Relaxed structures from a DFT study of Co substituting for Si at the coincidence interface of B20 CoSi(001) with Ta-terminated WC-type TaN(0001)

They can include metastable forms and reference structures, such as a clean host or a free molecule. Learned potentials proposed many of the starting structures, and made any amorphous part.

A slab (Co81N63Si79Ta84, net moment 0.6 μB), relaxed in r2SCAN with the first 74 atoms held:
307
Lattice="8.7644 0 0 -4.3822 17.5288 0 0 0 33.45" pbc="T T F"
N 7.292 2.448 13.733
N 1.429 2.474 13.706
N 4.379 2.505 13.719
N -0.018 4.941 13.67
N 2.913 4.954 13.697
N 5.825 4.983 13.695
N -1.473 7.415 13.727
N 1.437 7.44 13.696
N 0.001 9.927 13.716
N 5.828 0.007 13.765
N 4.38 7.473 13.751
N 2.921 9.933 13.775
N 5.842 9.959 13.778
N -1.463 12.439 13.833
N 1.44 12.474 13.785
N 0.008 15.025 13.794
N -1.473 17.503 13.765
N 4.363 17.49 13.776
N 4.381 12.469 13.867
N -2.93 14.991 13.857
N 2.909 14.967 13.851
Ta 2.89 1.722 15.095
Ta 7.297 4.138 15.067
Ta 2.886 6.648 15.109
Ta -1.422 9.074 15.103
Ta 0.023 1.628 15.238
Ta 1.437 4.118 15.25
Ta 4.364 4.226 15.189
Ta 0.008 6.552 15.202
Ta 2.894 11.606 15.223
Ta -1.439 14.159 15.224
Ta -0.01 16.723 15.237
Ta 2.881 16.682 15.194
Ta 5.803 1.726 15.277
Ta 5.821 6.644 15.283
Ta 1.441 9.048 15.258
Ta 4.381 9.159 15.267
Ta 0.008 11.543 15.253
Ta 1.414 14.095 15.29
Ta 5.857 11.592 15.386
Ta 4.412 14.145 15.418
Ta -2.922 16.674 15.365
Co 3.571 2.941 17.19
Co 7.95 3.071 17.195
Co 3.635 7.631 17.232
Co -0.873 7.708 17.216
Si 7.155 0.812 17.318
Si 2.756 5.24 17.264
Si 7.116 5.425 17.272
Si 2.671 0.666 17.35
Si 2.774 9.882 17.358
Si -1.777 9.964 17.398
Co 3.743 12.031 17.443
Co -0.918 12.128 17.419
Co -0.904 16.055 17.429
Co 3.705 16.214 17.409
Si 2.769 14.113 17.507
Si 1.381 12.011 17.594
Si -1.949 14.087 17.613
Si 1.373 16.198 17.593
Si 1.377 7.549 17.685
Si 1.378 2.992 17.815
Si 5.741 3.105 17.772
Co 0.522 5.383 17.993
Co 4.878 5.384 18.036
Si 5.742 7.591 17.963
Co 0.504 9.844 18.002
Co 4.888 0.867 18.053
Co 0.491 0.895 18.177
Co 0.541 14.1 18.211
Si -3.023 16.18 18.212
Co 4.858 9.792 18.264
Si 5.747 11.91 18.281
Co 4.791 14.097 18.467
Ta -0.011 1.605 6.521
Ta 2.911 1.606 6.519
Ta 5.832 1.606 6.52
Ta 1.45 4.12 6.5
Ta 4.372 4.12 6.501
Ta 7.293 4.12 6.5
Ta -0.01 6.638 6.503
Ta 2.912 6.638 6.505
Ta 5.832 6.639 6.506
Ta 1.452 9.15 6.526
Ta -1.471 9.15 6.527
Ta 4.373 9.15 6.531
Ta -0.01 16.633 6.549
Ta 2.914 11.65 6.557
Ta 5.833 11.65 6.559
Ta -0.009 11.65 6.553
Ta -1.471 14.141 6.567
Ta 1.452 14.141 6.565
Ta 4.373 14.141 6.571
Ta -2.932 16.632 6.553
Ta 2.912 16.632 6.551
N 1.449 2.449 7.983
N 4.371 2.449 7.983
N 7.293 2.448 7.983
N -0.011 4.961 7.968
N 2.911 4.962 7.969
N 5.832 4.962 7.97
N -1.471 7.473 7.981
N 1.451 7.473 7.98
N 4.373 7.474 7.984
N -0.009 9.979 8.008
N 2.914 9.98 8.012
N 5.833 9.98 8.014
N -1.471 12.477 8.037
N 1.453 12.477 8.035
N 4.374 12.478 8.041
N -2.932 14.971 8.042
N -0.01 14.971 8.037
N 2.914 14.971 8.04
N -1.473 17.47 8.013
N 1.451 17.47 8.013
N 4.372 17.469 8.015
Ta -0.011 1.618 9.41
Ta 2.91 1.619 9.406
Ta 5.832 1.619 9.409
Ta 1.45 4.126 9.386
Ta 4.371 4.127 9.386
Ta 7.293 4.126 9.384
Ta -0.01 6.635 9.389
Ta 2.912 6.636 9.391
Ta 5.832 6.636 9.394
Ta -1.47 9.142 9.415
Ta 1.452 9.142 9.416
Ta 4.373 9.143 9.423
Ta -0.009 11.644 9.446
Ta -2.932 16.642 9.449
Ta -0.01 16.644 9.441
Ta 2.912 16.642 9.445
Ta 2.914 11.645 9.453
Ta 5.834 11.645 9.458
Ta -1.471 14.144 9.464
Ta 1.452 14.144 9.46
Ta 4.374 14.143 9.473
N 7.291 2.449 10.849
N 1.445 2.458 10.848
N 4.374 2.459 10.848
N -0.008 4.959 10.83
N 2.908 4.96 10.833
N 5.829 4.967 10.833
N -1.474 7.461 10.847
N 1.449 7.468 10.844
N 4.375 7.471 10.854
N -0.005 9.97 10.874
N 2.915 9.971 10.885
N 5.831 9.977 10.888
N -1.473 12.474 10.918
N 1.453 12.477 10.909
N 4.378 12.478 10.93
N -2.933 14.976 10.931
N -0.009 14.978 10.913
N 2.915 14.972 10.923
N -1.475 17.475 10.885
N 1.45 17.483 10.885
N 4.374 17.475 10.892
Ta -0.015 1.62 12.31
Ta 2.909 1.627 12.286
Ta 5.83 1.63 12.315
Ta 1.448 4.129 12.283
Ta 4.371 4.137 12.278
Ta 7.288 4.126 12.26
Ta -0.012 6.624 12.279
Ta 2.912 6.63 12.274
Ta 5.829 6.634 12.3
Ta -1.472 9.127 12.297
Ta 1.455 9.131 12.315
Ta 4.377 9.137 12.333
Ta -0.007 11.636 12.345
Ta 2.91 16.648 12.345
Ta -0.01 16.66 12.341
Ta 2.917 11.637 12.357
Ta 5.835 11.64 12.387
Ta -1.467 14.144 12.375
Ta 1.453 14.145 12.37
Ta 4.375 14.142 12.411
Ta -2.934 16.648 12.371
Co 2.651 4.356 19.348
Co 7.029 4.378 19.321
Si 3.555 2.198 19.441
Si 7.907 2.228 19.435
Si 3.536 6.637 19.419
Si -0.829 6.655 19.4
Co -1.709 8.826 19.433
Co 2.608 8.777 19.385
Co 2.615 17.486 19.43
Si -0.796 11.047 19.53
Co -1.69 17.507 19.515
Si 3.511 11.029 19.578
Co 2.607 13.114 19.56
Si -0.81 15.353 19.623
Si 3.487 15.404 19.641
Co -1.706 13.159 19.665
Si 0.51 4.414 20.171
Si 4.905 4.429 20.194
Si 0.506 8.822 20.216
Si 0.513 0.047 20.34
Si 4.906 0.024 20.292
Co 1.411 2.174 20.328
Co 5.78 2.161 20.305
Co 1.396 6.54 20.308
Co 5.793 6.577 20.284
Si 4.905 8.807 20.311
Co 1.39 10.919 20.445
Si 0.523 13.187 20.378
Co 5.807 10.947 20.453
Si 4.897 13.186 20.494
Co -2.975 15.339 20.507
Co 1.4 15.309 20.489
Co 3.606 3.118 21.582
Co 7.973 3.121 21.572
Si 2.718 5.235 21.633
Si 7.092 5.253 21.603
Co -0.765 7.481 21.58
Co 3.576 7.471 21.59
Si 2.712 0.881 21.709
Si 7.08 0.88 21.695
Si -1.649 9.611 21.71
Si 2.714 9.597 21.713
Co 3.561 11.85 21.722
Co -0.762 11.859 21.731
Co -0.778 16.277 21.724
Co 3.571 16.287 21.716
Si -1.661 14.029 21.817
Si 2.702 14.002 21.804
Si 1.341 3.062 22.465
Si 5.72 3.052 22.457
Co 0.447 5.3 22.494
Co 4.853 5.293 22.521
Si 1.347 7.429 22.479
Si 5.731 7.43 22.453
Co 0.467 0.916 22.573
Co 4.849 0.923 22.57
Co 0.468 9.673 22.577
Co 4.856 9.66 22.568
Si 1.354 11.808 22.593
Si 5.72 11.801 22.588
Si -3.048 16.214 22.588
Si 1.336 16.213 22.583
Co 0.463 14.047 22.66
Co 4.845 14.054 22.664
Co 7.05 4.356 23.742
Co 2.643 4.372 23.8
Co -1.724 8.725 23.826
Co 2.648 8.742 23.841
Co 2.662 -0.001 23.87
Si 7.938 2.234 23.891
Si 3.549 2.251 23.895
Si -0.834 6.581 23.924
Si 3.526 6.607 23.87
Co -1.716 13.108 23.906
Co 2.663 13.123 23.927
Co 2.662 17.527 23.871
Si -0.825 10.963 23.979
Si 3.547 10.964 23.965
Si -0.831 15.386 23.983
Si 3.544 15.38 23.981
Co 1.416 2.21 24.72
Co 5.808 2.201 24.712
Si 0.495 4.443 24.709
Si 4.953 4.424 24.702
Co 1.408 6.567 24.72
Co 5.761 6.592 24.656
Si 0.544 8.803 24.73
Si 4.907 8.808 24.714
Si 0.533 0.058 24.756
Si 4.913 0.063 24.75
Co 1.417 10.958 24.791
Co 5.797 10.955 24.779
Si 0.541 13.19 24.803
Si 4.919 13.187 24.801
Co -2.962 15.352 24.797
Co 1.414 15.358 24.795
Co 3.564 3.147 25.993
Co 7.962 3.1 26.011
Co -0.802 7.535 25.998
Co 3.564 7.499 25.997
Co -0.823 11.892 26.071
Co 3.564 11.879 26.071
Co -0.824 16.299 26.064
Co 3.558 16.285 26.063
Si 2.674 5.278 26.24
Co 7.018 5.262 26.191
Si 2.682 0.922 26.3
Si 7.06 0.893 26.307
Si 2.697 9.641 26.298
Si -1.686 9.658 26.307
Si -1.692 14.05 26.347
Si 2.693 14.039 26.329
Si 5.742 7.485 26.836
Co 0.497 0.955 26.866
Co 4.875 0.982 26.859
Si 1.338 3.108 26.909
Si 5.734 3.142 26.876
Co 0.493 5.321 26.863
Co 4.84 5.348 26.858
Si 1.349 7.52 26.897
Co 0.511 9.716 26.878
Co 4.891 9.684 26.866
Co 0.505 14.114 26.913
Co 4.887 14.101 26.915
Si -3.065 16.29 26.948
Si 1.316 16.302 26.943
Si 1.324 11.889 26.957
Si 5.705 11.871 26.951
